Relaxed structures: Ti2AlC on Si(111)

The contact is strained to fit the semiconductor's face, in one or more orientations, and the learned potential PET-MAD chose the terminations. DFT then relaxed each cell, with the semiconductor's middle held.

A periodic cell with two interfaces (Al36C48Si107Ti99), relaxed in r2SCAN:
290
Lattice="-1.9232 9.9933 0 -7.6929 -6.6622 0 3.3914 4.6453 48.9116" pbc="T T T"
Si -5.77 -3.331 1.178
Si -7.693 0 1.178
Si -3.846 0 1.178
Si -5.77 3.331 1.178
Si -1.923 3.331 1.178
Si -3.846 6.662 1.178
Si -1.923 9.993 1.178
Si -7.693 -2.221 1.963
Si -3.846 -2.221 1.963
Si -5.77 1.11 1.963
Si -1.923 1.11 1.963
Si -7.693 4.441 1.963
Si -3.846 4.441 1.963
Si -1.923 7.773 1.963
Si -7.693 -2.221 4.318
Si -3.846 -2.221 4.318
Si -5.77 1.11 4.318
Si -1.923 1.11 4.318
Si -7.693 4.441 4.318
Si -3.846 4.441 4.318
Si -1.923 7.773 4.318
Si -5.77 -1.11 5.104
Si -1.923 -1.11 5.104
Si -7.693 2.221 5.104
Si -3.846 2.221 5.104
Si 0 2.221 5.104
Si -5.77 5.552 5.104
Si -1.923 5.552 5.104
Si -1.947 -1.116 7.434
Si -5.765 5.553 7.436
Si -1.922 5.572 7.412
Si -5.841 -1.107 7.494
Si -3.821 2.196 7.478
Si -7.719 2.26 7.493
Si -0.036 2.251 7.487
Si -3.876 -0.053 8.242
Si -5.736 3.34 8.214
Si -3.838 6.657 8.219
Si -5.71 -3.318 8.322
Si -7.766 0.053 8.332
Si -1.986 3.414 8.35
Si -1.994 9.96 8.352
Ti -0.034 2.306 10.025
Si -5.481 3.353 10.533
Si -3.56 6.53 10.543
Si -5.111 -3.671 10.614
Si -3.882 -0.429 10.559
Si -5.913 0.973 10.625
Si -1.921 4.251 10.646
Si -0.831 6.977 10.59
Si -2.649 9.709 10.649
Si -7.13 -1.962 10.712
Si -2.435 1.622 10.673
Si -7.867 3.974 10.726
Ti -7.362 1.716 12.632
Ti -4.444 2.189 12.618
Ti -3.505 4.983 12.634
Ti -5.435 7.242 12.572
Ti -2.517 7.814 12.607
Ti -5.471 -0.559 12.661
Ti -2.511 0.016 12.715
Ti -6.4 4.479 12.72
Ti -6.422 -3.336 12.775
Ti -1.562 2.807 12.754
Ti -0.639 5.556 12.768
Ti -1.597 10.596 12.798
C -5.103 5.589 13.835
C -4.142 8.331 13.834
C -5.106 -2.208 13.871
C -7.039 0.032 13.89
C -4.156 0.558 13.869
C -6.064 2.79 13.865
C -3.2 3.337 13.88
C -2.253 6.126 13.866
C -1.262 8.897 13.892
C -1.278 1.131 13.961
C -0.307 3.913 13.978
C -7.987 5.01 13.979
Ti -3.827 -1.105 15.04
Ti -5.749 1.131 15.05
Ti -4.798 3.915 15.041
Ti -3.837 6.688 15.028
Ti -6.696 -1.632 15.103
Ti -2.897 1.684 15.084
Ti 0.009 2.237 15.137
Ti -7.667 3.324 15.092
Ti -1.939 4.476 15.097
Ti -6.687 6.137 15.082
Ti -0.964 7.236 15.068
Ti -2.884 9.427 15.089
Al -6.383 -3.301 17.391
Al -5.419 -0.527 17.375
Al -2.56 0.017 17.378
Al -7.361 1.666 17.378
Al -4.495 2.255 17.373
Al -1.616 2.801 17.389
Al -6.399 4.463 17.381
Al -3.538 5.028 17.371
Al -0.632 5.572 17.382
Al -5.429 7.249 17.373
Al -2.561 7.777 17.376
Al -1.593 10.545 17.39
Ti -6.724 -1.643 19.69
Ti -3.839 -1.091 19.692
Ti -5.763 1.13 19.692
Ti -2.881 1.685 19.692
Ti 0.006 2.241 19.691
Ti -7.685 3.35 19.693
Ti -4.802 3.906 19.692
Ti -1.918 4.463 19.689
Ti -6.722 6.127 19.692
Ti -3.84 6.682 19.692
Ti -0.955 7.238 19.691
Ti -2.88 9.456 19.691
C -5.122 -2.201 20.873
C -7.045 0.02 20.874
C -4.16 0.574 20.874
C -1.276 1.13 20.871
C -6.083 2.795 20.873
C -3.198 3.351 20.873
C -0.314 3.907 20.87
C -8.006 5.017 20.871
C -5.121 5.571 20.874
C -2.237 6.127 20.873
C -4.16 8.347 20.874
C -1.276 8.903 20.873
Ti -6.404 -3.311 22.052
Ti -5.443 -0.535 22.054
Ti -2.557 0.02 22.055
Ti -7.365 1.685 22.054
Ti -4.481 2.24 22.053
Ti -1.595 2.796 22.052
Ti -6.404 4.461 22.054
Ti -3.518 5.017 22.054
Ti -0.634 5.572 22.055
Ti -5.442 7.237 22.055
Ti -2.557 7.792 22.055
Ti -1.596 10.569 22.052
Al -3.84 -1.09 24.365
Al -5.764 1.131 24.365
Al -2.878 1.685 24.365
Al 0.005 2.241 24.365
Al -4.802 3.907 24.365
Al -1.917 4.462 24.365
Al 0.967 5.017 24.365
Al -6.726 6.127 24.365
Al -3.841 6.682 24.366
Al -0.956 7.235 24.366
Al -2.879 9.458 24.365
Al 0.006 10.013 24.365
Ti -5.444 -0.535 26.676
Ti -2.559 0.019 26.677
Ti -4.483 2.24 26.677
Ti -1.598 2.795 26.677
Ti 1.287 3.351 26.677
Ti -6.405 4.461 26.676
Ti -3.519 5.016 26.678
Ti -0.636 5.571 26.676
Ti -5.443 7.237 26.677
Ti -2.559 7.791 26.677
Ti 0.326 8.347 26.677
Ti -1.598 10.568 26.678
C -5.123 -2.201 27.856
C -4.162 0.575 27.856
C -1.278 1.13 27.858
C -6.085 2.795 27.857
C -3.2 3.35 27.858
C -0.315 3.905 27.858
C -5.123 5.571 27.857
C -2.238 6.126 27.859
C 0.646 6.682 27.858
C -4.162 8.347 27.858
C -1.278 8.902 27.857
C -0.315 11.678 27.856
Ti -3.843 -1.09 29.039
Ti -5.766 1.131 29.038
Ti -2.882 1.684 29.039
Ti 0.005 2.24 29.038
Ti -4.804 3.906 29.038
Ti -1.919 4.46 29.041
Ti 0.966 5.017 29.038
Ti -6.727 6.127 29.036
Ti -3.842 6.681 29.039
Ti -0.956 7.237 29.039
Ti -2.881 9.457 29.039
Ti 0.004 10.013 29.037
Al -1.598 2.788 31.349
Al 1.286 3.351 31.343
Al -6.408 4.464 31.349
Al -3.529 5.014 31.348
Al -0.643 5.574 31.347
Al -5.452 7.245 31.344
Al -5.447 -0.53 31.352
Al -2.562 0.017 31.354
Al -4.484 2.242 31.357
Al -2.558 7.79 31.353
Al 0.324 8.35 31.359
Al -1.588 10.562 31.354
Ti 0.032 2.226 33.649
Ti -1.93 4.448 33.623
Ti 0.967 5.013 33.645
Ti -6.73 6.127 33.643
Ti -3.837 6.693 33.643
Ti -3.858 -1.075 33.651
Ti -5.765 1.133 33.684
Ti -2.894 1.683 33.658
Ti -4.802 3.901 33.661
Ti -0.967 7.237 33.666
Ti -2.867 9.449 33.674
Ti 0.018 10.016 33.685
C -5.146 -2.192 34.813
C -1.262 1.118 34.818
C -3.204 3.335 34.833
C -0.315 3.876 34.793
C -5.127 5.58 34.817
C -2.248 6.135 34.832
C 0.64 6.67 34.826
C -4.149 8.365 34.844
C -0.283 11.687 34.846
C -4.184 0.574 34.857
C -6.065 2.797 34.873
C -1.268 8.909 34.865
Ti -5.454 7.27 35.941
Ti -2.573 0.054 36.029
Ti -1.583 2.762 36.001
Ti -3.519 5.018 36.009
Ti -0.668 5.495 35.98
Ti 0.335 8.322 36.032
Ti -5.486 -0.566 36.139
Ti 1.297 3.357 36.108
Ti -6.367 4.452 36.087
Ti -2.536 7.816 36.138
Ti -1.537 10.614 36.074
Ti -4.468 2.237 36.156
Si -2.055 4.271 38.029
Si -4.325 6.486 38.005
Si -0.559 6.917 37.969
Si -2.967 9.899 38.032
Si -2.788 1.823 38.14
Si -4.708 -2.695 38.239
Si 0.489 4.776 38.231
Si 1.729 7.984 38.18
Si -0.031 11.695 38.164
Si -4.005 -0.221 38.251
Si -4.546 4.088 38.258
Ti -0.594 9.276 38.819
Ti -0.446 2.368 38.87
Si -2.628 7.711 38.856
Si -4.332 -1.994 40.534
Si -2.428 1.343 40.522
Si -0.387 4.653 40.52
Si -4.355 4.618 40.577
Si 1.519 7.997 40.582
Si -0.42 11.381 40.588
Si -2.354 7.981 41.071
Si -0.469 2.435 41.449
Si -2.358 5.656 41.427
Si -6.213 5.799 41.445
Si 1.472 5.766 41.435
Si -4.353 9.135 41.437
Si -4.286 2.453 41.469
Si -0.372 9.159 41.482
Si -4.301 2.425 43.808
Si -0.455 2.425 43.808
Si -6.225 5.756 43.808
Si -2.378 5.756 43.808
Si 1.468 5.756 43.808
Si -4.301 9.087 43.808
Si -0.455 9.087 43.808
Si -4.301 0.204 44.593
Si -2.378 3.535 44.593
Si 1.468 3.535 44.593
Si -4.301 6.866 44.593
Si -0.455 6.866 44.593
Si -2.378 10.197 44.593
Si 1.468 10.197 44.593
Si -4.301 0.204 46.949
Si -2.378 3.535 46.949
Si 1.468 3.535 46.949
Si -4.301 6.866 46.949
Si -0.455 6.866 46.949
Si -2.378 10.197 46.949
Si 1.468 10.197 46.949
Si -4.301 -2.017 47.734
Si -2.378 1.314 47.734
Si -4.301 4.645 47.734
Si -0.455 4.645 47.734
Si -2.378 7.976 47.734
Si 1.468 7.976 47.734
Si -0.455 11.308 47.734

A periodic cell with two interfaces (Al14C21Si61Ti46), relaxed in r2SCAN:
142
Lattice="7.6929 0 0 -3.8464 6.6622 0 -1.4661 -0.2334 42.2629" pbc="T T T"
Si 0 0 1.178
Si 3.846 0 1.178
Si -1.923 3.331 1.178
Si 1.923 3.331 1.178
Si 1.923 1.11 1.963
Si 5.77 1.11 1.963
Si 0 4.441 1.963
Si 3.846 4.441 1.963
Si 1.923 1.11 4.318
Si 5.77 1.11 4.318
Si 0 4.441 4.318
Si 3.846 4.441 4.318
Si 0 2.221 5.104
Si 3.846 2.221 5.104
Si -1.923 5.552 5.104
Si 1.923 5.552 5.104
Si 3.913 2.298 7.387
Si 1.96 5.551 7.442
Si -0.083 2.219 7.479
Si -1.973 5.448 7.488
Si 3.813 0.006 7.948
Si 1.895 3.341 8.296
Si 0.01 -0.028 8.355
Si -1.889 3.356 8.679
Ti 3.59 2.049 9.846
Ti 0.354 2.22 10.107
Si 0.483 6.306 10.158
Si -4.032 6.464 10.846
Si 1.477 4.327 10.945
Si -1.135 4.558 10.863
Si 2.13 0.492 11.035
Si 5.734 1.55 11.02
Si 4.021 4.161 10.983
Ti 4.339 0.113 12.933
Ti 2.179 2.066 13.013
Ti 4.946 2.963 13.037
Ti -2.263 5.755 13.03
Ti -0.55 1.073 13.068
Ti 0.012 3.897 13.068
Ti 2.754 4.923 13.09
C 1.099 0.748 14.244
C 3.821 1.692 14.202
C -0.569 5.501 14.226
C 2.157 6.485 14.25
C -1.112 2.645 14.271
C 1.644 3.615 14.283
C 4.374 4.54 14.323
Ti 2.74 0.425 15.413
Ti 5.465 1.385 15.441
Ti 1.079 5.202 15.437
Ti 0.543 2.328 15.453
Ti 3.285 3.267 15.46
Ti -1.657 4.237 15.459
Ti -3.857 6.155 15.462
Al 4.387 0.115 17.754
Al -0.562 1.069 17.764
Al 2.194 2.005 17.764
Al 4.94 2.971 17.767
Al 0.002 3.92 17.764
Al 2.739 4.868 17.761
Al -2.199 5.827 17.76
Ti 2.734 0.42 20.081
Ti 5.482 1.371 20.079
Ti 0.536 2.324 20.079
Ti 3.283 3.276 20.08
Ti -1.661 4.227 20.079
Ti 1.086 5.181 20.08
Ti -3.86 6.133 20.079
C 1.087 0.735 21.271
C 3.834 1.687 21.271
C -1.111 2.638 21.269
C 1.637 3.59 21.27
C -3.309 4.542 21.27
C -0.561 5.493 21.271
C 2.186 6.445 21.273
Ti 4.385 0.097 22.462
Ti -0.56 1.05 22.462
Ti 2.187 2.001 22.465
Ti 4.936 2.953 22.461
Ti -0.01 3.904 22.461
Ti 2.738 4.856 22.46
Ti -2.209 5.808 22.462
Al 2.728 0.402 24.777
Al 5.476 1.362 24.783
Al 0.532 2.313 24.779
Al 3.285 3.264 24.785
Al -1.662 4.212 24.783
Al 1.08 5.161 24.782
Al -3.863 6.122 24.78
Ti 4.378 0.094 27.096
Ti -0.561 1.056 27.103
Ti 2.194 1.991 27.084
Ti 4.944 2.957 27.112
Ti -0.008 3.888 27.107
Ti 2.739 4.853 27.109
Ti -2.205 5.797 27.098
C 1.078 0.718 28.283
C 3.838 1.677 28.291
C -1.092 2.638 28.327
C 1.658 3.582 28.287
C -3.29 4.542 28.298
C -0.552 5.466 28.275
C 2.166 6.444 28.266
Ti 2.708 0.375 29.48
Ti 5.489 1.395 29.506
Ti 0.612 2.301 29.512
Ti 3.321 3.277 29.504
Ti 1.086 5.155 29.526
Ti -3.925 6.135 29.501
Ti -1.629 4.224 29.599
Si 2.48 1.85 31.452
Si 5.871 0.036 31.555
Si -0.016 3.467 31.626
Si -2.88 5.261 31.627
Si 4.797 2.826 31.655
Si -0.28 5.935 31.704
Ti 2.411 4.291 32.215
Ti 0.374 0.928 32.336
Si -1.461 6.385 33.733
Si 6.153 -0.143 33.989
Si 0.375 3.146 33.993
Si 4.362 3.06 33.977
Si 0.45 0.886 34.834
Si 4.183 0.869 34.803
Si 2.385 4.236 34.794
Si -1.511 4.285 34.816
Si 0.457 0.877 37.159
Si 4.304 0.877 37.159
Si -1.466 4.208 37.159
Si 2.38 4.208 37.159
Si -1.466 1.987 37.945
Si 2.38 1.987 37.945
Si -3.389 5.318 37.945
Si 0.457 5.318 37.945
Si -1.466 1.987 40.3
Si 2.38 1.987 40.3
Si -3.389 5.318 40.3
Si 0.457 5.318 40.3
Si 0.457 3.098 41.085
Si 4.304 3.098 41.085
Si -1.466 6.429 41.085
Si 2.38 6.429 41.085
